Relaxed structures: BaMgBiF

In BaMgBiF, every Mg atom was replaced by Ca or Cd. Each began in the structure of BaMgBiF, and the atoms and the lattice relaxed within its symmetry.

BaMgBiF (P4/nmm), relaxed in HSE06 (VASP):
{"group": "P4/nmm", "origin": 2, "cell": {"a": 4.646, "c": 9.98}, "sites": [["Ba", "2c", 0.25, 0.25, 0.6361], ["Bi", "2c", 0.25, 0.25, 0.1807], ["F", "2b", 0.25, 0.75, 0.5], ["Mg", "2a", 0.25, 0.75, 0]]}

BaMgBiF (P4/nmm), relaxed in PBEsol (GPAW):
{"group": "P4/nmm", "origin": 2, "cell": {"a": 4.632, "c": 9.79}, "sites": [["Ba", "2c", 0.25, 0.25, 0.6358], ["Bi", "2c", 0.25, 0.25, 0.1854], ["F", "2b", 0.25, 0.75, 0.5], ["Mg", "2a", 0.25, 0.75, 0]]}

BaMgBiF (P4/nmm), relaxed in SOGGA (VASP):
{"group": "P4/nmm", "origin": 2, "cell": {"a": 4.617, "c": 9.66}, "sites": [["Ba", "2c", 0.25, 0.25, 0.6354], ["Bi", "2c", 0.25, 0.25, 0.1885], ["F", "2b", 0.25, 0.75, 0.5], ["Mg", "2a", 0.25, 0.75, 0]]}

BaCaBiF (P4/nmm), relaxed in HSE06 (VASP):
{"group": "P4/nmm", "origin": 2, "cell": {"a": 4.988, "c": 9.898}, "sites": [["Ba", "2c", 0.25, 0.25, 0.6122], ["Bi", "2c", 0.25, 0.25, 0.1997], ["Ca", "2a", 0.25, 0.75, 0], ["F", "2b", 0.25, 0.75, 0.5]]}

BaCaBiF (P4/nmm), relaxed in PBEsol (GPAW):
{"group": "P4/nmm", "origin": 2, "cell": {"a": 4.941, "c": 9.716}, "sites": [["Ba", "2c", 0.25, 0.25, 0.6126], ["Bi", "2c", 0.25, 0.25, 0.2027], ["Ca", "2a", 0.25, 0.75, 0], ["F", "2b", 0.25, 0.75, 0.5]]}

BaCaBiF (P4/nmm), relaxed in SOGGA (VASP):
{"group": "P4/nmm", "origin": 2, "cell": {"a": 4.917, "c": 9.647}, "sites": [["Ba", "2c", 0.25, 0.25, 0.6119], ["Bi", "2c", 0.25, 0.25, 0.2051], ["Ca", "2a", 0.25, 0.75, 0], ["F", "2b", 0.25, 0.75, 0.5]]}

BaCdBiF (P4/nmm), relaxed in HSE06 (VASP):
{"group": "P4/nmm", "origin": 2, "cell": {"a": 4.676, "c": 9.929}, "sites": [["Ba", "2c", 0.25, 0.25, 0.6363], ["Bi", "2c", 0.25, 0.25, 0.1904], ["Cd", "2a", 0.25, 0.75, 0], ["F", "2b", 0.25, 0.75, 0.5]]}

BaCdBiF (P4/nmm), relaxed in r2SCAN (VASP):
{"group": "P4/nmm", "origin": 2, "cell": {"a": 4.683, "c": 9.816}, "sites": [["Ba", "2c", 0.25, 0.25, 0.636], ["Bi", "2c", 0.25, 0.25, 0.1925], ["Cd", "2a", 0.25, 0.75, 0], ["F", "2b", 0.25, 0.75, 0.5]]}

BaCdBiF (P4/nmm), relaxed in SOGGA (VASP):
{"group": "P4/nmm", "origin": 2, "cell": {"a": 4.618, "c": 9.54}, "sites": [["Ba", "2c", 0.25, 0.25, 0.6388], ["Bi", "2c", 0.25, 0.25, 0.1966], ["Cd", "2a", 0.25, 0.75, 0], ["F", "2b", 0.25, 0.75, 0.5]]}

BaCdBiF (P4/nmm), held on the lattice of BaMgBiF, relaxed in HSE06 (VASP):
{"group": "P4/nmm", "origin": 2, "cell": {"a": 4.646, "c": 9.978}, "sites": [["Ba", "2c", 0.25, 0.25, 0.6371], ["Bi", "2c", 0.25, 0.25, 0.1903], ["Cd", "2a", 0.25, 0.75, 0], ["F", "2b", 0.25, 0.75, 0.5]]}

BaCdBiF (P4/nmm), held on the lattice of BaMgBiF, relaxed in PBEsol (GPAW):
{"group": "P4/nmm", "origin": 2, "cell": {"a": 4.632, "c": 9.79}, "sites": [["Ba", "2c", 0.25, 0.25, 0.6385], ["Bi", "2c", 0.25, 0.25, 0.1921], ["Cd", "2a", 0.25, 0.75, 0], ["F", "2b", 0.25, 0.75, 0.5]]}

BaCdBiF (P4/nmm), held on the lattice of BaMgBiF, relaxed in r2SCAN (VASP):
{"group": "P4/nmm", "origin": 2, "cell": {"a": 4.66, "c": 9.882}, "sites": [["Ba", "2c", 0.25, 0.25, 0.6366], ["Bi", "2c", 0.25, 0.25, 0.192], ["Cd", "2a", 0.25, 0.75, 0], ["F", "2b", 0.25, 0.75, 0.5]]}

BaCdBiF (P4/nmm), held on the lattice of BaMgBiF, relaxed in SOGGA (VASP):
{"group": "P4/nmm", "origin": 2, "cell": {"a": 4.617, "c": 9.66}, "sites": [["Ba", "2c", 0.25, 0.25, 0.6384], ["Bi", "2c", 0.25, 0.25, 0.195], ["Cd", "2a", 0.25, 0.75, 0], ["F", "2b", 0.25, 0.75, 0.5]]}
